Relaxed crystal structures

RuNbO4 (I41md), relaxed in r2SCAN+rVV10:
{"group": "I4_1md", "cell": {"a": 6.78, "c": 5.795}, "sites": [["Ru", "4a", 0, 0, 0], ["Nb", "4a", 0, 0, 0.4723], ["O", "8b", 0, 0.2012, 0.7393], ["O", "8b", 0, 0.2129, 0.2519]]}

RuNbO4 (Cmmm), relaxed in r2SCAN+rVV10:
{"group": "Cmmm", "cell": {"a": 6.591, "b": 6.497, "c": 3.127}, "sites": [["Ru", "2a", 0, 0, 0], ["Nb", "2c", 0.5, 0, 0.5], ["O", "4g", 0.3068, 0, 0], ["O", "4j", 0, 0.1964, 0.5]]}

Ni4Nb2O9 (Pbcn), relaxed in r2SCAN+rVV10:
{"group": "Pbcn", "cell": {"a": 8.655, "b": 5.042, "c": 14.277}, "sites": [["Ni", "8d", 0.1631, -0.0041, 0.1858], ["Ni", "8d", 0.1649, 0.0082, 0.5022], ["Nb", "8d", 0.0316, 0.5046, 0.8552], ["O", "4c", 0, 0.7865, 0.25], ["O", "8d", 0.0044, 0.1622, 0.0852], ["O", "8d", 0.1507, 0.3466, 0.2506], ["O", "8d", 0.1663, 0.3345, 0.5959], ["O", "8d", 0.1714, 0.3248, 0.9276]]}

Ni4Nb2O9 (Pbcn), relaxed in r2SCAN+U+rVV10:
{"group": "Pbcn", "cell": {"a": 8.699, "b": 5.064, "c": 14.303}, "sites": [["Ni", "8d", 0.1636, -0.0042, 0.1866], ["Ni", "8d", 0.1649, 0.0081, 0.502], ["Nb", "8d", 0.0308, 0.5042, 0.8552], ["O", "4c", 0, 0.7851, 0.25], ["O", "8d", 0.0047, 0.1644, 0.0855], ["O", "8d", 0.1496, 0.3474, 0.2511], ["O", "8d", 0.1655, 0.3348, 0.5962], ["O", "8d", 0.1705, 0.3261, 0.927]]}

Tl4Nb4O13 (F-43m), relaxed in r2SCAN+rVV10:
{"group": "F-43m", "cell": {"a": 10.593}, "sites": [["Tl", "16e", 0.1279, 0.1279, 0.1279], ["Nb", "16e", 0.6249, 0.6249, 0.6249], ["O", "4a", 0, 0, 0], ["O", "24f", 0.3125, 0, 0], ["O", "24g", 0.5636, 0.25, 0.25]]}

Tl4Nb4O13 (Pmma), relaxed in r2SCAN+rVV10:
{"group": "Pmma", "cell": {"a": 7.466, "b": 7.463, "c": 10.647}, "sites": [["Tl", "2a", 0, 0, 0], ["Tl", "4k", 0.25, 0.266, 0.2561], ["Tl", "2d", 0, 0.5, 0.5], ["Nb", "2c", 0, 0, 0.5], ["Nb", "2b", 0, 0.5, 0], ["Nb", "4k", 0.25, 0.2481, 0.751], ["O", "2e", 0.25, 0, 0.0971], ["O", "2e", 0.25, 0, 0.438], ["O", "2e", 0.25, 0, 0.822], ["O", "2f", 0.25, 0.5, 0.6977], ["O", "2f", 0.25, 0.5, 0.0571], ["O", "8l", 0.5596, 0.305, 0.1217], ["O", "8l", 0.5679, 0.1843, 0.3741]]}

Tl4Nb4O13 (R3m), relaxed in r2SCAN+rVV10:
{"group": "R3m", "cell": {"a": 7.488, "c": 18.408}, "sites": [["Tl", "3a", 0, 0, 0.133], ["Tl", "9b", 0.1713, -0.1713, -0.0357], ["Nb", "3a", 0, 0, 0.6348], ["Nb", "9b", 0.1653, -0.1653, 0.4657], ["O", "3a", 0, 0, 0.0055], ["O", "9b", 0.2084, -0.2084, 0.1072], ["O", "9b", -0.2086, 0.2086, -0.1007], ["O", "9b", 0.2083, -0.2083, 0.3578], ["O", "9b", -0.2093, 0.2093, 0.148]]}

Cu3Nb2O8 (P-1), relaxed in r2SCAN+rVV10:
{"group": "P-1", "cell": {"a": 5.166, "b": 5.465, "c": 5.987, "alpha": 72.77, "beta": 82.93, "gamma": 65.77}, "sites": [["Cu", "1a", 0, 0, 0], ["Cu", "2i", 0.4621, 0.0681, 0.2397], ["Nb", "2i", 0.2202, 0.5431, 0.6534], ["O", "2i", 0.174, 0.3085, 0.404], ["O", "2i", 0.2371, 0.2032, 0.9008], ["O", "2i", 0.2668, 0.7456, 0.8329], ["O", "2i", 0.3585, 0.7391, 0.3642]]}
